Relaxed structures from a DFT study of interstitial H near the interface of pseudomorphic Al0.25Ga0.75N on GaN(0001)

They can include metastable forms and reference structures, such as a clean host or a free molecule. Learned potentials proposed many of the starting structures, and made any amorphous part.

A periodic cell (Al20Ga140HN160, charge -1), relaxed in r2SCAN:
321
Lattice="12.7344 0 0 0 11.0283 0 0 0 25.7721" pbc="T T T"
N 3.179 1.838 0.665
N 6.363 1.84 0.71
N 9.546 1.838 0.666
N 12.729 1.84 0.711
N 1.585 4.595 0.711
N 4.772 4.594 0.709
N 7.953 4.595 0.711
N 11.14 4.595 0.712
N 3.179 7.354 0.711
N 6.363 7.352 0.665
N 9.546 7.355 0.711
N 12.729 7.353 0.666
N 1.588 10.108 0.711
N 4.769 10.109 0.711
N 7.957 10.108 0.711
N 11.136 10.108 0.712
Ga 1.592 0.922 1.335
Ga 4.766 0.922 1.335
Ga 7.959 0.922 1.335
Ga 11.133 0.922 1.336
Ga 3.179 3.671 1.334
Ga 6.362 3.676 1.346
Ga 9.546 3.671 1.336
Ga 12.73 3.676 1.347
Ga 1.582 6.436 1.335
Ga 4.776 6.436 1.334
Ga 7.949 6.436 1.335
Ga 11.143 6.437 1.337
Ga 3.179 9.191 1.346
Ga 6.363 9.185 1.335
Ga 9.546 9.191 1.348
Ga 12.729 9.185 1.336
N 1.589 0.92 3.289
N 4.769 0.92 3.289
N 7.957 0.92 3.289
N 11.136 0.92 3.29
N 3.178 3.674 3.288
N 6.363 3.676 3.296
N 9.546 3.674 3.29
N 12.729 3.676 3.297
N 1.584 6.435 3.289
N 4.773 6.435 3.288
N 7.954 6.435 3.289
N 11.14 6.435 3.291
N 3.179 9.191 3.296
N 6.363 9.189 3.289
N 9.547 9.191 3.298
N 12.729 9.189 3.291
Ga 3.179 1.838 3.932
Ga 6.363 1.837 3.928
Ga 9.547 1.838 3.933
Ga 12.729 1.837 3.93
Ga 1.587 4.596 3.929
Ga 4.77 4.596 3.927
Ga 7.956 4.596 3.929
Ga 11.137 4.596 3.93
Ga 3.179 7.352 3.928
Ga 6.363 7.352 3.931
Ga 9.547 7.352 3.931
Ga 12.729 7.354 3.934
Ga 1.586 10.11 3.93
Ga 4.772 10.109 3.929
Ga 7.954 10.11 3.93
Ga 11.139 10.111 3.933
N 3.179 1.838 5.881
N 6.364 1.837 5.879
N 9.548 1.838 5.883
N 12.729 1.837 5.881
N 1.586 4.597 5.88
N 4.771 4.596 5.878
N 7.957 4.596 5.88
N 11.138 4.597 5.881
N 3.179 7.352 5.878
N 6.363 7.352 5.88
N 9.547 7.354 5.883
N 12.729 7.355 5.885
N 1.586 10.11 5.881
N 4.771 10.107 5.881
N 7.956 10.109 5.881
N 11.139 10.111 5.886
Ga 1.586 0.919 6.523
Ga 4.772 0.918 6.52
Ga 7.956 0.918 6.523
Ga 11.139 0.92 6.529
Ga 3.179 3.677 6.519
Ga 6.363 3.676 6.52
Ga 9.548 3.676 6.523
Ga 12.728 3.675 6.522
Ga 1.587 6.436 6.522
Ga 4.771 6.434 6.521
Ga 7.955 6.435 6.522
Ga 11.138 6.434 6.526
Ga 3.177 9.189 6.523
Ga 6.365 9.189 6.523
Ga 9.546 9.192 6.528
Ga 12.73 9.193 6.529
N 1.585 0.918 8.47
N 4.772 0.915 8.466
N 7.957 0.918 8.471
N 11.139 0.921 8.48
N 3.176 3.678 8.465
N 6.365 3.677 8.468
N 9.55 3.674 8.471
N 12.725 3.673 8.472
N 1.586 6.439 8.469
N 4.771 6.436 8.467
N 7.956 6.437 8.47
N 11.138 6.435 8.476
N 3.174 9.187 8.473
N 6.368 9.187 8.47
N 9.547 9.193 8.48
N 12.73 9.195 8.479
Ga 0 1.836 9.127
Ga 3.179 1.838 9.108
Ga 6.364 1.836 9.11
Ga 9.545 1.838 9.123
Ga 1.582 4.6 9.105
Ga 4.77 4.597 9.109
Ga 7.961 4.599 9.107
Ga 11.137 4.596 9.119
Ga 3.181 7.348 9.122
Ga 6.361 7.349 9.119
Ga 9.546 7.354 9.121
Ga 12.73 7.356 9.119
Ga 1.589 10.114 9.127
Ga 4.772 10.101 9.106
Ga 7.952 10.112 9.125
Ga 11.14 10.113 9.125
N 3.184 1.839 11.045
N 1.571 4.608 11.043
N 4.768 4.594 11.05
N 7.971 4.604 11.048
N 4.774 10.086 11.045
N 0.004 1.835 11.078
N 6.363 1.834 11.051
N 9.544 1.838 11.071
N 11.135 4.601 11.069
N 3.181 7.341 11.072
N 6.361 7.342 11.066
N 9.547 7.357 11.072
N 12.728 7.362 11.066
N 1.591 10.118 11.078
N 7.949 10.114 11.076
N 11.141 10.116 11.075
Ga 1.612 0.933 11.744
Ga 4.771 0.898 11.685
Ga 7.942 0.928 11.738
Ga 11.139 0.927 11.723
Ga 3.163 3.683 11.684
Ga 6.373 3.681 11.677
Ga 9.546 3.676 11.714
Ga 12.729 3.679 11.703
Ga 1.583 6.435 11.713
Ga 4.772 6.415 11.736
Ga 7.954 6.433 11.714
Ga 11.14 6.439 11.715
Ga 0 9.198 11.721
Ga 3.182 9.182 11.706
Ga 6.361 9.179 11.716
Ga 9.544 9.198 11.708
N 4.745 0.836 13.599
N 3.097 3.691 13.598
N 6.427 3.712 13.586
N 12.712 3.679 13.647
N 3.172 9.163 13.649
N 11.113 0.947 13.679
N 1.668 0.966 13.697
N 7.961 0.953 13.689
N 9.558 3.643 13.671
N 4.803 6.413 13.688
N 1.541 6.465 13.669
N 7.937 6.459 13.671
N 11.169 6.461 13.674
N 6.372 9.127 13.671
N -0.001 9.172 13.678
N 9.546 9.203 13.653
Ga 0.025 1.84 14.29
Al 9.533 1.839 14.277
Al 3.318 1.916 14.323
Ga 6.256 1.89 14.318
Ga 4.764 4.472 14.318
Ga 1.565 4.608 14.274
Ga 7.967 4.601 14.277
Ga 11.136 4.598 14.289
Ga 3.187 7.326 14.289
Al 6.357 7.327 14.278
Ga 9.546 7.365 14.289
Al 12.729 7.368 14.276
Ga 1.608 10.133 14.29
Ga 4.771 10.076 14.274
Ga 7.942 10.126 14.288
Ga 11.139 10.121 14.291
H 4.742 2.739 14.928
N 3.135 1.813 16.236
N 9.551 1.838 16.175
N 1.555 4.577 16.243
N 7.921 4.576 16.244
N 11.167 4.578 16.25
N 6.365 7.358 16.177
N 9.547 7.386 16.249
N 12.727 7.351 16.173
N 4.739 10.092 16.243
N 7.991 10.085 16.25
N 6.399 1.852 16.3
N 12.722 1.874 16.252
N 4.801 4.619 16.3
N 3.174 7.394 16.251
N 1.611 10.086 16.252
N 11.106 10.091 16.251
Ga 11.131 0.925 16.847
Ga 9.541 3.667 16.846
Al 12.731 3.675 16.843
Ga 1.583 6.434 16.845
Ga 7.944 6.434 16.846
Ga 11.143 6.435 16.847
Al 3.176 9.195 16.842
Ga 6.363 9.189 16.844
Al 9.546 9.187 16.844
Ga 12.729 9.18 16.847
Ga 1.573 0.912 16.866
Ga 4.764 0.931 16.852
Ga 7.974 0.913 16.86
Ga 3.186 3.664 16.853
Al 6.355 3.672 16.852
Ga 4.775 6.454 16.86
N 12.729 3.676 18.741
N 3.176 9.193 18.741
N 9.547 9.188 18.741
N 1.607 0.932 18.831
N 4.737 0.935 18.821
N 7.997 0.932 18.826
N 11.104 0.937 18.812
N 3.175 3.64 18.821
N 9.545 3.637 18.811
N 6.364 3.678 18.751
N 1.552 6.453 18.81
N 4.803 6.465 18.827
N 7.921 6.452 18.81
N 11.17 6.451 18.809
N 12.727 9.149 18.811
N 6.364 9.154 18.811
Al 3.175 1.836 19.407
Ga 6.365 1.841 19.406
Al 9.548 1.837 19.414
Ga 12.726 1.845 19.415
Ga 1.581 4.592 19.41
Ga 4.775 4.597 19.406
Ga 7.948 4.592 19.41
Ga 11.143 4.591 19.407
Ga 3.176 7.363 19.412
Al 6.363 7.356 19.412
Ga 9.546 7.357 19.408
Al 12.729 7.351 19.408
Ga 1.589 10.103 19.415
Ga 4.765 10.106 19.41
Ga 7.961 10.104 19.413
Ga 11.132 10.106 19.408
N 3.178 1.838 21.303
N 9.548 1.84 21.306
N 6.365 7.354 21.305
N 12.729 7.352 21.301
N 6.364 1.876 21.372
N 12.727 1.878 21.377
N 1.552 4.577 21.373
N 4.803 4.577 21.372
N 7.923 4.577 21.373
N 11.17 4.577 21.371
N 3.176 7.391 21.375
N 9.547 7.39 21.371
N 1.619 10.088 21.377
N 4.737 10.088 21.374
N 7.988 10.088 21.375
N 11.104 10.09 21.372
Ga 1.593 0.923 21.97
Ga 4.764 0.923 21.968
Ga 7.96 0.923 21.969
Ga 11.131 0.922 21.973
Ga 3.179 3.669 21.968
Al 6.362 3.676 21.97
Ga 9.546 3.67 21.972
Al 12.729 3.677 21.974
Ga 1.58 6.437 21.971
Ga 4.777 6.437 21.968
Ga 7.949 6.437 21.971
Ga 11.144 6.437 21.97
Al 3.178 9.19 21.975
Ga 6.362 9.184 21.973
Al 9.546 9.19 21.973
Ga 12.728 9.182 21.972
N 1.621 0.939 23.93
N 4.736 0.939 23.929
N 7.99 0.939 23.93
N 11.103 0.939 23.932
N 3.178 3.636 23.929
N 9.546 3.636 23.931
N 6.363 3.676 23.866
N 12.729 3.677 23.868
N 1.551 6.454 23.931
N 4.806 6.454 23.929
N 7.92 6.454 23.931
N 11.173 6.454 23.93
N 12.729 9.149 23.931
N 3.179 9.191 23.869
N 6.362 9.15 23.932
N 9.546 9.19 23.867
Al 3.179 1.838 24.537
Ga 6.362 1.842 24.528
Al 9.546 1.838 24.539
Ga 12.73 1.843 24.53
Ga 1.584 4.593 24.529
Ga 4.774 4.593 24.527
Ga 7.95 4.593 24.529
Ga 11.141 4.594 24.531
Ga 3.179 7.356 24.529
Al 6.362 7.353 24.538
Ga 9.546 7.356 24.53
Al 12.729 7.352 24.54
Ga 1.59 10.107 24.529
Ga 4.767 10.108 24.53
Ga 7.958 10.108 24.529
Ga 11.134 10.107 24.531

A periodic cell (Al20Ga140HN160, charge -1), relaxed in r2SCAN:
321
Lattice="12.7344 0 0 0 11.0283 0 0 0 25.7721" pbc="T T T"
N 0.002 1.843 0.709
N 3.186 1.842 0.665
N 6.369 1.844 0.712
N 9.553 1.842 0.666
N 1.592 4.598 0.711
N 4.779 4.598 0.712
N 7.959 4.598 0.712
N 11.146 4.598 0.711
N 0.002 7.356 0.666
N 3.186 7.358 0.711
N 6.369 7.356 0.667
N 9.552 7.358 0.711
N 1.596 10.112 0.71
N 4.776 10.112 0.711
N 7.962 10.112 0.711
N 11.143 10.112 0.71
Ga 1.599 0.925 1.334
Ga 4.772 0.925 1.336
Ga 7.966 0.925 1.336
Ga 11.139 0.925 1.334
Ga 0.002 3.679 1.346
Ga 3.186 3.674 1.336
Ga 6.369 3.68 1.349
Ga 9.552 3.674 1.336
Ga 1.589 6.44 1.335
Ga 4.783 6.44 1.337
Ga 7.955 6.44 1.337
Ga 11.149 6.44 1.335
Ga 0.002 9.188 1.335
Ga 3.185 9.194 1.347
Ga 6.369 9.188 1.336
Ga 9.553 9.194 1.347
N 1.596 0.924 3.289
N 4.776 0.923 3.29
N 7.962 0.923 3.29
N 11.142 0.924 3.289
N 0.002 3.68 3.295
N 3.186 3.678 3.29
N 6.369 3.68 3.298
N 9.552 3.678 3.29
N 1.592 6.438 3.289
N 4.78 6.438 3.291
N 7.958 6.438 3.291
N 11.146 6.438 3.289
N 0.002 9.191 3.289
N 3.186 9.194 3.297
N 6.369 9.191 3.29
N 9.552 9.194 3.297
Ga 0.002 1.841 3.928
Ga 3.186 1.842 3.933
Ga 6.369 1.841 3.93
Ga 9.552 1.842 3.933
Ga 1.595 4.599 3.928
Ga 4.777 4.6 3.932
Ga 7.961 4.6 3.932
Ga 11.144 4.599 3.928
Ga 0.002 7.355 3.933
Ga 3.186 7.355 3.93
Ga 6.369 7.356 3.937
Ga 9.552 7.355 3.93
Ga 1.593 10.113 3.929
Ga 4.779 10.113 3.93
Ga 7.96 10.113 3.93
Ga 11.145 10.113 3.929
N 0.002 1.842 5.878
N 3.187 1.843 5.883
N 6.369 1.843 5.881
N 9.551 1.843 5.883
N 1.594 4.599 5.879
N 4.778 4.601 5.883
N 7.96 4.601 5.883
N 11.144 4.599 5.879
N 0.002 7.353 5.883
N 3.186 7.355 5.881
N 6.369 7.357 5.888
N 9.552 7.355 5.881
N 1.594 10.112 5.879
N 4.779 10.112 5.881
N 7.96 10.112 5.881
N 11.144 10.112 5.879
Ga 1.593 0.922 6.52
Ga 4.779 0.921 6.523
Ga 7.959 0.921 6.523
Ga 11.144 0.922 6.52
Ga 0.002 3.681 6.521
Ga 3.185 3.682 6.523
Ga 6.369 3.681 6.526
Ga 9.552 3.682 6.523
Ga 1.596 6.435 6.524
Ga 4.777 6.438 6.529
Ga 7.961 6.438 6.529
Ga 11.142 6.435 6.524
Ga 0.002 9.193 6.521
Ga 3.186 9.193 6.524
Ga 6.369 9.195 6.53
Ga 9.551 9.193 6.524
N 1.596 0.923 8.466
N 4.781 0.919 8.47
N 7.956 0.919 8.47
N 11.142 0.923 8.466
N 0.002 3.681 8.47
N 3.186 3.685 8.47
N 6.369 3.681 8.479
N 9.551 3.685 8.47
N 1.598 6.433 8.471
N 4.777 6.44 8.479
N 7.961 6.44 8.479
N 11.139 6.433 8.471
N 0.002 9.19 8.467
N 3.188 9.192 8.473
N 6.369 9.196 8.48
N 9.55 9.192 8.473
Ga 0.002 1.841 9.11
Ga 3.191 1.845 9.104
Ga 6.369 1.84 9.12
Ga 9.547 1.845 9.104
Ga 1.593 4.596 9.123
Ga 4.776 4.602 9.121
Ga 7.962 4.602 9.121
Ga 11.145 4.596 9.123
Ga 0.002 7.347 9.106
Ga 3.183 7.357 9.126
Ga 6.369 7.358 9.122
Ga 9.555 7.357 9.126
Ga 1.593 10.112 9.111
Ga 4.776 10.113 9.126
Ga 7.962 10.113 9.126
Ga 11.145 10.112 9.111
N 0.002 1.835 11.05
N 3.202 1.851 11.04
N 9.536 1.851 11.04
N 0.002 7.332 11.042
N 6.369 1.843 11.07
N 1.593 4.59 11.073
N 4.776 4.608 11.072
N 7.962 4.607 11.072
N 11.144 4.59 11.073
N 3.181 7.357 11.078
N 6.369 7.361 11.07
N 9.557 7.357 11.078
N 1.59 10.113 11.052
N 4.775 10.114 11.078
N 7.963 10.114 11.078
N 11.148 10.113 11.052
Ga 1.608 0.93 11.689
Ga 4.775 0.926 11.714
Ga 7.963 0.926 11.714
Ga 11.13 0.93 11.689
Ga 0.002 3.658 11.726
Ga 3.188 3.676 11.714
Ga 6.369 3.684 11.705
Ga 9.55 3.676 11.714
Ga 1.589 6.429 11.717
Ga 4.776 6.446 11.72
Ga 7.962 6.446 11.72
Ga 11.149 6.429 11.717
Ga 0.002 9.173 11.69
Ga 3.168 9.202 11.727
Ga 6.369 9.198 11.723
Ga 9.569 9.202 11.728
N 1.702 0.983 13.601
N 11.036 0.983 13.601
N 0.002 9.064 13.602
N 4.762 0.944 13.671
N 7.976 0.944 13.671
N 0.001 3.632 13.668
N 3.202 3.655 13.672
N 6.369 3.689 13.651
N 9.535 3.655 13.672
N 1.568 6.425 13.674
N 11.169 6.426 13.675
N 4.806 6.47 13.677
N 7.931 6.469 13.677
N 3.151 9.213 13.668
N 6.369 9.167 13.679
N 9.587 9.213 13.668
Ga 0.002 1.715 14.321
Ga 6.369 1.846 14.29
Al 3.204 1.851 14.263
Al 9.534 1.851 14.263
Ga 1.585 4.569 14.29
Ga 4.778 4.613 14.29
Ga 7.96 4.613 14.29
Ga 11.153 4.569 14.29
Al 0.002 7.326 14.263
Ga 3.169 7.373 14.289
Al 6.369 7.367 14.279
Ga 9.569 7.373 14.289
Ga 4.756 10.113 14.289
Ga 7.981 10.114 14.289
Ga 1.487 10.172 14.321
Ga 11.252 10.172 14.322
H 0.002 0.001 14.924
N 3.184 1.841 16.168
N 9.553 1.841 16.168
N 4.81 4.579 16.25
N 7.928 4.579 16.25
N 0.002 7.357 16.168
N 6.369 7.355 16.176
N 0.002 1.92 16.304
N 6.369 1.878 16.251
N 1.566 4.587 16.254
N 11.172 4.588 16.254
N 3.192 7.387 16.252
N 9.545 7.387 16.252
N 1.661 10.073 16.304
N 4.752 10.095 16.252
N 7.985 10.095 16.252
N 11.076 10.073 16.304
Ga 4.767 0.925 16.846
Ga 7.971 0.925 16.846
Ga 3.182 3.67 16.846
Al 6.369 3.678 16.845
Ga 9.556 3.67 16.846
Ga 1.589 6.447 16.845
Ga 4.784 6.437 16.849
Ga 7.954 6.437 16.849
Ga 11.149 6.447 16.846
Ga 0.001 9.198 16.85
Ga 6.369 9.19 16.848
Ga 1.589 0.92 16.85
Ga 11.148 0.92 16.85
Al 0.002 3.7 16.861
Al 3.202 9.184 16.86
Al 9.535 9.184 16.86
N 6.369 3.678 18.74
N 1.629 0.943 18.82
N 4.744 0.941 18.811
N 7.994 0.942 18.811
N 11.109 0.943 18.82
N 3.186 3.642 18.811
N 9.552 3.642 18.811
N 0.002 3.694 18.758
N 1.562 6.459 18.811
N 4.812 6.453 18.812
N 7.926 6.453 18.812
N 11.175 6.459 18.812
N 0.002 9.154 18.82
N 3.198 9.187 18.757
N 6.369 9.155 18.812
N 9.54 9.187 18.757
Al 3.185 1.841 19.41
Ga 6.369 1.847 19.407
Al 9.553 1.841 19.41
Ga 0.002 1.852 19.404
Ga 1.591 4.6 19.413
Ga 4.783 4.594 19.409
Ga 7.955 4.593 19.409
Ga 11.147 4.601 19.413
Al 0.002 7.357 19.41
Ga 3.188 7.359 19.414
Al 6.369 7.355 19.41
Ga 9.55 7.359 19.414
Ga 1.602 10.108 19.404
Ga 4.775 10.11 19.415
Ga 7.963 10.11 19.415
Ga 11.136 10.108 19.404
N 3.188 1.843 21.303
N 9.551 1.843 21.303
N 0.002 7.354 21.304
N 6.369 7.356 21.302
N 0.002 1.881 21.372
N 6.369 1.88 21.371
N 1.563 4.581 21.375
N 4.811 4.579 21.372
N 7.927 4.579 21.372
N 11.175 4.581 21.375
N 3.187 7.392 21.376
N 9.552 7.392 21.376
N 1.628 10.093 21.372
N 4.746 10.095 21.376
N 7.992 10.095 21.376
N 11.11 10.093 21.372
Ga 1.599 0.926 21.967
Ga 4.771 0.927 21.972
Ga 7.966 0.927 21.972
Ga 11.139 0.926 21.967
Al 0.002 3.68 21.971
Ga 3.186 3.672 21.972
Al 6.369 3.679 21.972
Ga 9.552 3.672 21.972
Ga 1.587 6.441 21.973
Ga 4.784 6.439 21.972
Ga 7.954 6.439 21.972
Ga 11.151 6.441 21.973
Ga 0.002 9.187 21.967
Al 3.185 9.194 21.972
Ga 6.369 9.186 21.974
Al 9.552 9.194 21.972
N 1.629 0.943 23.929
N 4.743 0.943 23.931
N 7.995 0.943 23.931
N 11.109 0.943 23.929
N 3.186 3.639 23.931
N 9.552 3.639 23.931
N 0.002 3.68 23.866
N 6.369 3.68 23.867
N 1.559 6.457 23.932
N 4.813 6.456 23.931
N 7.925 6.456 23.931
N 11.179 6.457 23.932
N 0.002 9.154 23.929
N 3.186 9.194 23.867
N 6.369 9.153 23.932
N 9.552 9.194 23.867
Ga 0.002 1.846 24.527
Al 3.185 1.841 24.539
Ga 6.369 1.846 24.531
Al 9.553 1.841 24.539
Ga 1.59 4.596 24.53
Ga 4.781 4.596 24.531
Ga 7.957 4.596 24.531
Ga 11.148 4.597 24.53
Al 0.002 7.357 24.539
Ga 3.186 7.36 24.53
Al 6.369 7.355 24.541
Ga 9.552 7.36 24.53
Ga 1.597 10.111 24.528
Ga 4.774 10.111 24.53
Ga 7.965 10.111 24.53
Ga 11.141 10.111 24.528

A periodic cell (Al20Ga140HN160, charge -1), relaxed in r2SCAN:
321
Lattice="12.7344 0 0 0 11.0283 0 0 0 25.7721" pbc="T T T"
N 0.002 1.843 0.709
N 3.185 1.841 0.664
N 6.369 1.843 0.711
N 9.552 1.841 0.665
N 1.592 4.597 0.709
N 4.779 4.597 0.71
N 7.959 4.598 0.711
N 11.146 4.597 0.71
N 0.001 7.355 0.665
N 3.186 7.357 0.71
N 6.369 7.355 0.666
N 9.552 7.357 0.711
N 1.595 10.111 0.71
N 4.776 10.111 0.71
N 7.962 10.111 0.711
N 11.142 10.111 0.71
Ga 1.599 0.925 1.334
Ga 4.772 0.925 1.334
Ga 7.966 0.925 1.335
Ga 11.139 0.925 1.335
Ga 0.002 3.679 1.345
Ga 3.185 3.673 1.334
Ga 6.369 3.679 1.347
Ga 9.552 3.673 1.335
Ga 1.588 6.439 1.333
Ga 4.782 6.439 1.335
Ga 7.956 6.439 1.336
Ga 11.149 6.439 1.335
Ga 0.001 9.188 1.334
Ga 3.185 9.194 1.346
Ga 6.369 9.188 1.336
Ga 9.552 9.193 1.348
N 1.595 0.923 3.288
N 4.776 0.923 3.289
N 7.962 0.923 3.289
N 11.142 0.923 3.289
N 0.001 3.679 3.296
N 3.185 3.677 3.288
N 6.369 3.679 3.297
N 9.552 3.677 3.289
N 1.591 6.438 3.287
N 4.78 6.438 3.289
N 7.959 6.438 3.29
N 11.145 6.438 3.289
N 0.001 9.191 3.288
N 3.185 9.194 3.296
N 6.369 9.192 3.29
N 9.551 9.194 3.298
Ga 0.001 1.84 3.928
Ga 3.185 1.841 3.931
Ga 6.369 1.84 3.929
Ga 9.552 1.841 3.933
Ga 1.594 4.599 3.927
Ga 4.777 4.599 3.929
Ga 7.961 4.599 3.929
Ga 11.143 4.599 3.929
Ga 0.001 7.355 3.931
Ga 3.185 7.354 3.927
Ga 6.369 7.356 3.934
Ga 9.552 7.355 3.931
Ga 1.593 10.112 3.929
Ga 4.778 10.113 3.929
Ga 7.96 10.113 3.932
Ga 11.145 10.113 3.929
N 0 1.84 5.879
N 3.186 1.84 5.88
N 6.37 1.84 5.88
N 9.551 1.841 5.883
N 1.594 4.599 5.878
N 4.779 4.599 5.88
N 7.961 4.6 5.881
N 11.142 4.599 5.88
N 0.001 7.355 5.88
N 3.185 7.355 5.878
N 6.37 7.358 5.884
N 9.551 7.357 5.883
N 1.593 10.11 5.88
N 4.778 10.112 5.88
N 7.96 10.114 5.885
N 11.143 10.112 5.88
Ga 1.593 0.921 6.52
Ga 4.778 0.921 6.523
Ga 7.96 0.923 6.529
Ga 11.143 0.921 6.523
Ga 0.001 3.679 6.519
Ga 3.185 3.68 6.519
Ga 6.37 3.678 6.522
Ga 9.551 3.679 6.523
Ga 1.594 6.437 6.52
Ga 4.777 6.438 6.521
Ga 7.961 6.437 6.526
Ga 11.143 6.438 6.522
Ga -0.001 9.192 6.522
Ga 3.187 9.192 6.522
Ga 6.368 9.196 6.528
Ga 9.552 9.195 6.527
N 1.592 0.918 8.466
N 4.779 0.921 8.47
N 7.959 0.924 8.479
N 11.141 0.92 8.47
N -0.001 3.68 8.467
N 3.188 3.681 8.465
N 6.373 3.676 8.472
N 9.549 3.677 8.47
N 1.593 6.438 8.467
N 4.778 6.441 8.468
N 7.96 6.438 8.476
N 11.142 6.44 8.47
N 3.19 9.19 8.472
N 6.368 9.197 8.478
N 9.551 9.196 8.48
N 12.73 9.189 8.47
Ga 0 1.838 9.11
Ga 3.185 1.84 9.107
Ga 6.365 1.839 9.126
Ga 9.554 1.84 9.123
Ga 1.594 4.6 9.109
Ga 4.782 4.603 9.104
Ga 7.962 4.599 9.119
Ga 11.138 4.601 9.107
Ga 0.003 7.352 9.119
Ga 3.184 7.351 9.121
Ga 6.368 7.359 9.118
Ga 9.553 7.356 9.121
Ga 1.592 10.104 9.106
Ga 4.775 10.117 9.126
Ga 7.959 10.116 9.124
Ga 11.146 10.115 9.124
N 3.181 1.842 11.044
N 1.596 4.597 11.049
N 4.793 4.61 11.043
N 11.128 4.607 11.047
N 1.59 10.088 11.044
N 0.001 1.836 11.051
N 6.361 1.837 11.078
N 9.555 1.84 11.071
N 7.964 4.604 11.069
N 0.003 7.345 11.066
N 3.183 7.343 11.071
N 6.37 7.364 11.066
N 9.552 7.359 11.072
N 4.774 10.121 11.078
N 7.957 10.119 11.075
N 11.15 10.117 11.075
Ga 1.594 0.901 11.684
Ga 4.753 0.935 11.744
Ga 7.959 0.929 11.722
Ga 11.156 0.93 11.738
Ga 3.201 3.686 11.683
Ga 6.369 3.681 11.702
Ga 9.553 3.679 11.714
Ga 12.726 3.683 11.676
Ga 1.592 6.418 11.736
Ga 4.781 6.438 11.713
Ga 7.959 6.442 11.715
Ga 11.144 6.435 11.713
Ga 0.003 9.182 11.715
Ga 3.182 9.184 11.705
Ga 6.364 9.201 11.72
Ga 9.554 9.201 11.708
N 1.62 0.838 13.598
N 3.267 3.693 13.597
N 6.386 3.682 13.646
N 12.671 3.714 13.586
N 3.192 9.165 13.649
N 7.986 0.949 13.678
N 4.696 0.968 13.697
N 11.138 0.955 13.688
N 9.541 3.645 13.671
N 1.562 6.415 13.688
N 4.824 6.468 13.668
N 7.93 6.463 13.673
N 11.162 6.461 13.671
N 12.726 9.13 13.671
N 6.364 9.174 13.677
N 9.552 9.206 13.652
Ga 6.34 1.843 14.29
Al 9.566 1.841 14.277
Ga 0.109 1.892 14.318
Al 3.047 1.918 14.322
Ga 1.6 4.475 14.317
Ga 4.799 4.61 14.273
Ga 7.963 4.6 14.289
Ga 11.131 4.603 14.276
Al 0.007 7.33 14.277
Ga 3.178 7.329 14.288
Al 6.369 7.37 14.276
Ga 9.553 7.367 14.288
Ga 1.593 10.078 14.273
Ga 4.756 10.136 14.29
Ga 7.959 10.123 14.29
Ga 11.157 10.128 14.287
H 1.622 2.74 14.927
N 3.229 1.815 16.235
N 9.547 1.84 16.175
N 4.809 4.579 16.242
N 7.931 4.58 16.249
N 11.177 4.578 16.244
N -0.001 7.36 16.176
N 6.372 7.353 16.172
N 9.552 7.388 16.249
N 1.625 10.094 16.243
N 11.107 10.088 16.249
N 6.377 1.877 16.251
N 12.7 1.855 16.3
N 1.563 4.621 16.3
N 3.191 7.397 16.25
N 4.753 10.088 16.252
N 7.992 10.094 16.251
Ga 7.967 0.928 16.847
Al 6.367 3.678 16.842
Ga 9.556 3.67 16.846
Ga 4.781 6.436 16.845
Ga 7.955 6.437 16.846
Ga 11.154 6.437 16.846
Ga 0.001 9.191 16.844
Al 3.187 9.197 16.841
Ga 6.37 9.182 16.847
Al 9.552 9.19 16.844
Ga 1.6 0.933 16.852
Ga 4.791 0.914 16.865
Ga 11.124 0.915 16.859
Al 0.009 3.674 16.851
Ga 3.178 3.667 16.852
Ga 1.589 6.456 16.86
N 6.369 3.678 18.74
N 3.187 9.195 18.741
N 9.551 9.19 18.74
N 1.627 0.938 18.821
N 4.757 0.934 18.83
N 7.995 0.94 18.811
N 11.101 0.934 18.826
N 3.188 3.642 18.821
N 9.553 3.639 18.81
N -0.001 3.68 18.75
N 1.562 6.467 18.826
N 4.811 6.455 18.809
N 7.928 6.453 18.809
N 11.178 6.455 18.81
N 0 9.157 18.81
N 6.371 9.152 18.81
Ga -0.001 1.844 19.405
Al 3.19 1.838 19.406
Ga 6.373 1.847 19.415
Al 9.551 1.84 19.413
Ga 1.589 4.599 19.405
Ga 4.783 4.595 19.409
Ga 7.956 4.593 19.407
Ga 11.15 4.594 19.41
Al 0.001 7.359 19.412
Ga 3.188 7.365 19.411
Al 6.37 7.353 19.407
Ga 9.553 7.359 19.407
Ga 1.599 10.108 19.409
Ga 4.775 10.105 19.414
Ga 7.967 10.108 19.408
Ga 11.137 10.106 19.413
N 3.187 1.84 21.302
N 9.551 1.842 21.305
N -0.001 7.356 21.304
N 6.37 7.354 21.3
N 0.001 1.878 21.372
N 6.372 1.88 21.377
N 1.561 4.58 21.372
N 4.812 4.58 21.373
N 7.928 4.579 21.37
N 11.176 4.58 21.373
N 3.188 7.394 21.375
N 9.552 7.393 21.37
N 1.627 10.091 21.374
N 4.745 10.09 21.376
N 7.994 10.093 21.371
N 11.111 10.091 21.375
Ga 1.6 0.925 21.967
Ga 4.771 0.925 21.969
Ga 7.967 0.925 21.973
Ga 11.138 0.925 21.969
Al 0.002 3.679 21.969
Ga 3.185 3.672 21.967
Al 6.37 3.68 21.973
Ga 9.552 3.672 21.971
Ga 1.587 6.44 21.968
Ga 4.785 6.439 21.971
Ga 7.955 6.439 21.97
Ga 11.15 6.44 21.971
Ga 0.002 9.186 21.972
Al 3.186 9.193 21.974
Ga 6.37 9.184 21.971
Al 9.552 9.192 21.973
N 1.629 0.942 23.929
N 4.743 0.942 23.93
N 7.996 0.941 23.932
N 11.109 0.942 23.93
N 3.186 3.639 23.928
N 9.552 3.639 23.931
N 0.001 3.679 23.865
N 6.37 3.68 23.868
N 1.559 6.457 23.929
N 4.813 6.457 23.93
N 7.926 6.456 23.929
N 11.179 6.456 23.93
N 0.001 9.153 23.931
N 3.185 9.193 23.869
N 6.37 9.152 23.93
N 9.552 9.192 23.867
Ga 0.002 1.845 24.527
Al 3.185 1.841 24.537
Ga 6.369 1.845 24.529
Al 9.553 1.841 24.539
Ga 1.59 4.596 24.527
Ga 4.781 4.596 24.529
Ga 7.957 4.596 24.53
Ga 11.148 4.596 24.529
Al 0.002 7.355 24.538
Ga 3.185 7.359 24.529
Al 6.369 7.355 24.539
Ga 9.552 7.359 24.53
Ga 1.597 10.111 24.529
Ga 4.774 10.11 24.529
Ga 7.965 10.11 24.53
Ga 11.14 10.11 24.529
